Relaxed structures from a DFT study of SiH2F adsorbed on Si-terminated C54-TiSi2(111)

They can include metastable forms and reference structures, such as a clean host or a free molecule. Learned potentials proposed many of the starting structures, and made any amorphous part.

A slab (FH2Si49Ti24), relaxed in rev-vdW-DF2 with the first 30 atoms held:
76
Lattice="11.8869 0 0 -3.2621 11.4608 0 0 0 22.5" pbc="T T F"
Si 0.07 2.651 6
Si 6.014 2.651 6
Si 2.945 6.471 6
Si 8.889 6.471 6
Si -0.123 10.292 6
Si 5.82 10.292 6
Si 3.042 1.896 6.934
Si 8.986 1.896 6.934
Si -0.026 5.716 6.934
Si 5.917 5.716 6.934
Si 2.849 9.536 6.934
Si 8.792 9.536 6.934
Ti 5.072 0.384 7.256
Ti 11.016 0.384 7.256
Ti 2.004 4.204 7.256
Ti 7.947 4.204 7.256
Ti -1.065 8.024 7.256
Ti 4.879 8.024 7.256
Ti -0.968 3.448 8.19
Ti 4.975 3.448 8.19
Ti 1.907 7.269 8.19
Ti 7.85 7.269 8.19
Ti -1.162 11.089 8.19
Ti 4.782 11.089 8.19
Si 1.062 1.936 8.512
Si 7.005 1.936 8.512
Si 3.937 5.757 8.512
Si 9.88 5.757 8.512
Si 0.868 9.577 8.512
Si 6.812 9.577 8.512
Si 3.995 1.208 9.458
Si 9.935 1.212 9.455
Si 6.869 5.038 9.456
Si 0.911 5.051 9.452
Si -2.148 8.855 9.452
Si 3.803 8.851 9.455
Si 8.869 3.465 9.736
Si -0.156 7.286 9.737
Si 5.798 7.277 9.727
Si 2.728 11.094 9.729
Si 8.66 11.092 9.721
Si 2.888 3.464 9.751
Si -0.035 2.731 10.509
Si 5.937 2.724 10.51
Si 2.82 6.51 10.524
Si 8.769 6.522 10.541
Si -0.244 10.337 10.538
Si 5.699 10.343 10.538
Ti 1.978 1.169 11.106
Ti 7.927 1.182 11.133
Ti 4.875 5.007 11.143
Ti 1.798 8.828 11.133
Ti 7.738 8.826 11.119
Ti -1.078 5.009 11.152
Ti 4.936 0.437 11.891
Ti 10.852 0.442 11.885
Ti 7.793 4.292 11.884
Ti -1.235 8.102 11.893
Ti 4.759 8.113 11.877
Ti 1.842 4.303 12.007
Si -2.341 10.399 12.248
Si 3.791 2.694 12.282
Si 9.709 2.757 12.271
Si 0.706 6.603 12.273
Si 6.669 6.578 12.276
Si 3.616 10.388 12.252
Si 0.133 2.55 12.835
Si 6.148 2.614 12.869
Si 9.002 6.449 12.903
Si 3.039 6.575 12.864
Si -0.013 10.28 12.898
Si 5.944 10.258 12.905
H 1.742 4.397 14.005
Si 2.896 3.409 14.337
H 2.308 2.375 15.233
F 3.911 4.275 15.253

A slab (FH2Si49Ti24), relaxed in rev-vdW-DF2 with the first 30 atoms held:
76
Lattice="11.8869 0 0 -3.2621 11.4608 0 0 0 22.5" pbc="T T F"
Si 0.07 2.651 6
Si 6.014 2.651 6
Si 2.945 6.471 6
Si 8.889 6.471 6
Si -0.123 10.292 6
Si 5.82 10.292 6
Si 3.042 1.896 6.934
Si 8.986 1.896 6.934
Si -0.026 5.716 6.934
Si 5.917 5.716 6.934
Si 2.849 9.536 6.934
Si 8.792 9.536 6.934
Ti 5.072 0.384 7.256
Ti 11.016 0.384 7.256
Ti 2.004 4.204 7.256
Ti 7.947 4.204 7.256
Ti -1.065 8.024 7.256
Ti 4.879 8.024 7.256
Ti -0.968 3.448 8.19
Ti 4.975 3.448 8.19
Ti 1.907 7.269 8.19
Ti 7.85 7.269 8.19
Ti -1.162 11.089 8.19
Ti 4.782 11.089 8.19
Si 1.062 1.936 8.512
Si 7.005 1.936 8.512
Si 3.937 5.757 8.512
Si 9.88 5.757 8.512
Si 0.868 9.577 8.512
Si 6.812 9.577 8.512
Si 3.99 1.215 9.452
Si 9.941 1.208 9.456
Si 0.923 5.031 9.454
Si 6.872 5.028 9.46
Si -2.141 8.859 9.456
Si 3.786 8.869 9.452
Si 8.864 3.45 9.727
Si 2.91 3.451 9.722
Si -0.143 7.283 9.736
Si 2.719 11.104 9.736
Si 8.673 11.095 9.727
Si 5.763 7.284 9.751
Si -0.05 2.702 10.538
Si 5.891 2.696 10.537
Si 2.838 6.548 10.514
Si 8.81 6.546 10.514
Si -0.243 10.341 10.541
Si 5.691 10.327 10.526
Ti 1.99 1.185 11.119
Ti 7.935 1.188 11.131
Ti -1.086 5.001 11.126
Ti 4.855 4.992 11.108
Ti 1.797 8.829 11.148
Ti 7.752 8.83 11.142
Ti 4.903 0.46 11.892
Ti 10.898 0.472 11.878
Ti 1.844 4.266 11.885
Ti 7.814 4.253 11.892
Ti -1.218 8.112 11.884
Ti 4.709 8.112 12.006
Si 9.757 2.747 12.25
Si 3.799 2.759 12.25
Si 6.679 6.519 12.273
Si 0.695 6.574 12.269
Si -2.342 10.398 12.279
Si 3.584 10.422 12.276
Si 3.005 6.382 12.848
Si 0.199 2.619 12.905
Si 6.126 2.639 12.898
Si 9.037 6.423 12.873
Si -0.007 10.266 12.902
Si 5.913 10.392 12.866
H 4.673 8.235 13.994
Si 5.934 7.38 14.321
H 6.84 8.248 15.124
F 5.362 6.254 15.333

A slab (FH2Si49Ti24), relaxed in rev-vdW-DF2 with the first 30 atoms held:
76
Lattice="11.8869 0 0 -3.2621 11.4608 0 0 0 22.5" pbc="T T F"
Si 0.07 2.651 6
Si 6.014 2.651 6
Si 2.945 6.471 6
Si 8.889 6.471 6
Si -0.123 10.292 6
Si 5.82 10.292 6
Si 3.042 1.896 6.934
Si 8.986 1.896 6.934
Si -0.026 5.716 6.934
Si 5.917 5.716 6.934
Si 2.849 9.536 6.934
Si 8.792 9.536 6.934
Ti 5.072 0.384 7.256
Ti 11.016 0.384 7.256
Ti 2.004 4.204 7.256
Ti 7.947 4.204 7.256
Ti -1.065 8.024 7.256
Ti 4.879 8.024 7.256
Ti -0.968 3.448 8.19
Ti 4.975 3.448 8.19
Ti 1.907 7.269 8.19
Ti 7.85 7.269 8.19
Ti -1.162 11.089 8.19
Ti 4.782 11.089 8.19
Si 1.062 1.936 8.512
Si 7.005 1.936 8.512
Si 3.937 5.757 8.512
Si 9.88 5.757 8.512
Si 0.868 9.577 8.512
Si 6.812 9.577 8.512
Si 0.923 5.03 9.445
Si 3.784 8.858 9.449
Si 3.993 1.209 9.455
Si 9.943 1.207 9.459
Si 6.878 5.034 9.456
Si -2.139 8.852 9.461
Si 8.868 3.45 9.734
Si 2.921 3.458 9.721
Si -0.144 7.274 9.72
Si 5.783 7.276 9.743
Si 2.729 11.1 9.739
Si 8.675 11.092 9.726
Si -0.056 2.698 10.543
Si 5.897 2.692 10.54
Si 8.793 6.533 10.543
Si -0.245 10.347 10.545
Si 5.689 10.321 10.524
Si 2.846 6.555 10.607
Ti 1.99 1.185 11.124
Ti 7.936 1.178 11.132
Ti -1.065 5.007 11.128
Ti 4.875 4.998 11.12
Ti 1.789 8.832 11.116
Ti 7.744 8.828 11.142
Ti 4.922 0.451 11.897
Ti 10.902 0.456 11.885
Ti 1.846 4.229 11.883
Ti 7.818 4.259 11.896
Ti -1.177 8.076 11.901
Ti 4.751 8.08 11.983
Si 3.821 2.738 12.239
Si 6.723 6.546 12.202
Si 0.843 6.58 12.211
Si 9.766 2.747 12.258
Si -2.31 10.381 12.26
Si 3.595 10.394 12.276
Si 0.212 2.593 12.912
Si 6.148 2.62 12.905
Si 9.041 6.419 12.908
Si 0.028 10.235 12.906
Si 5.936 10.355 12.859
Si 3.162 6.083 12.992
H 5.216 8.24 13.863
Si 4.219 7.3 14.621
H 5.111 6.535 15.535
F 3.314 8.283 15.525

A slab (FH2Si49Ti24), relaxed in rev-vdW-DF2 with the first 30 atoms held:
76
Lattice="11.8869 0 0 -3.2621 11.4608 0 0 0 22.5" pbc="T T F"
Si 0.07 2.651 6
Si 6.014 2.651 6
Si 2.945 6.471 6
Si 8.889 6.471 6
Si -0.123 10.292 6
Si 5.82 10.292 6
Si 3.042 1.896 6.934
Si 8.986 1.896 6.934
Si -0.026 5.716 6.934
Si 5.917 5.716 6.934
Si 2.849 9.536 6.934
Si 8.792 9.536 6.934
Ti 5.072 0.384 7.256
Ti 11.016 0.384 7.256
Ti 2.004 4.204 7.256
Ti 7.947 4.204 7.256
Ti -1.065 8.024 7.256
Ti 4.879 8.024 7.256
Ti -0.968 3.448 8.19
Ti 4.975 3.448 8.19
Ti 1.907 7.269 8.19
Ti 7.85 7.269 8.19
Ti -1.162 11.089 8.19
Ti 4.782 11.089 8.19
Si 1.062 1.936 8.512
Si 7.005 1.936 8.512
Si 3.937 5.757 8.512
Si 9.88 5.757 8.512
Si 0.868 9.577 8.512
Si 6.812 9.577 8.512
Si 0.918 5.043 9.447
Si 4 1.209 9.457
Si 9.932 1.206 9.458
Si 6.875 5.034 9.454
Si -2.144 8.852 9.458
Si 3.802 8.851 9.46
Si 2.908 3.449 9.726
Si 8.87 3.455 9.736
Si -0.15 7.281 9.732
Si 5.795 7.275 9.736
Si 2.73 11.096 9.739
Si 8.662 11.091 9.731
Si -0.051 2.707 10.538
Si 5.913 2.706 10.527
Si 2.827 6.519 10.539
Si 8.767 6.524 10.539
Si -0.24 10.331 10.539
Si 5.691 10.339 10.542
Ti 1.983 1.166 11.09
Ti 7.937 1.187 11.145
Ti -1.078 5.005 11.134
Ti 4.878 5 11.111
Ti 1.797 8.821 11.131
Ti 7.739 8.825 11.126
Ti 4.929 0.453 11.902
Ti 10.87 0.453 11.903
Ti 1.866 4.261 11.928
Ti 7.802 4.275 11.893
Ti -1.212 8.093 11.899
Ti 4.731 8.086 11.901
Si 3.773 2.739 12.245
Si 0.738 6.576 12.24
Si 9.764 2.76 12.265
Si 6.677 6.571 12.273
Si -2.331 10.395 12.258
Si 3.613 10.387 12.268
Si 0.216 2.607 12.891
Si 6.105 2.638 12.889
Si 3.073 6.412 12.899
Si 9.016 6.433 12.897
Si 5.952 10.25 12.902
Si -0.001 10.272 12.901
Si 2.48 3.753 14.511
H 2.453 2.34 15.03
H 3.755 4.359 15.04
F 1.32 4.536 15.367

A slab (FH2Si49Ti24), relaxed in rev-vdW-DF2 with the first 30 atoms held:
76
Lattice="11.8869 0 0 -3.2621 11.4608 0 0 0 22.5" pbc="T T F"
Si 0.07 2.651 6
Si 6.014 2.651 6
Si 2.945 6.471 6
Si 8.889 6.471 6
Si -0.123 10.292 6
Si 5.82 10.292 6
Si 3.042 1.896 6.934
Si 8.986 1.896 6.934
Si -0.026 5.716 6.934
Si 5.917 5.716 6.934
Si 2.849 9.536 6.934
Si 8.792 9.536 6.934
Ti 5.072 0.384 7.256
Ti 11.016 0.384 7.256
Ti 2.004 4.204 7.256
Ti 7.947 4.204 7.256
Ti -1.065 8.024 7.256
Ti 4.879 8.024 7.256
Ti -0.968 3.448 8.19
Ti 4.975 3.448 8.19
Ti 1.907 7.269 8.19
Ti 7.85 7.269 8.19
Ti -1.162 11.089 8.19
Ti 4.782 11.089 8.19
Si 1.062 1.936 8.512
Si 7.005 1.936 8.512
Si 3.937 5.757 8.512
Si 9.88 5.757 8.512
Si 0.868 9.577 8.512
Si 6.812 9.577 8.512
Si 3.798 8.85 9.446
Si 3.997 1.21 9.462
Si 9.923 1.214 9.452
Si 0.932 5.026 9.459
Si 6.868 5.029 9.455
Si -2.133 8.854 9.456
Si 2.926 3.45 9.726
Si 8.866 3.457 9.738
Si -0.145 7.268 9.733
Si 5.795 7.277 9.72
Si 2.729 11.093 9.718
Si 8.661 11.095 9.749
Si -0.06 2.681 10.522
Si 5.894 2.702 10.546
Si 2.818 6.516 10.543
Si 8.771 6.51 10.539
Si -0.227 10.35 10.543
Si 5.719 10.37 10.604
Ti 1.992 1.186 11.143
Ti 7.928 1.186 11.124
Ti -1.076 4.998 11.127
Ti 4.864 5.001 11.123
Ti 1.807 8.825 11.126
Ti 7.747 8.815 11.113
Ti 4.959 0.432 11.903
Ti 1.89 4.275 11.883
Ti 7.797 4.269 11.897
Ti 4.722 8.047 11.882
Ti -1.196 8.078 11.896
Ti 10.884 0.433 11.991
Si 6.695 6.556 12.237
Si -2.299 10.364 12.227
Si 3.717 10.393 12.207
Si 3.825 2.737 12.26
Si 9.738 2.758 12.27
Si 0.754 6.566 12.254
Si 6.161 2.596 12.907
Si 0.191 2.71 12.857
Si 3.087 6.412 12.913
Si 9.021 6.439 12.904
Si 0.026 10.235 12.906
Si 6.036 9.898 12.998
H 11.194 0.699 13.888
Si 6.98 11.176 14.642
H 9.375 0.562 15.506
F 8.022 10.397 15.602
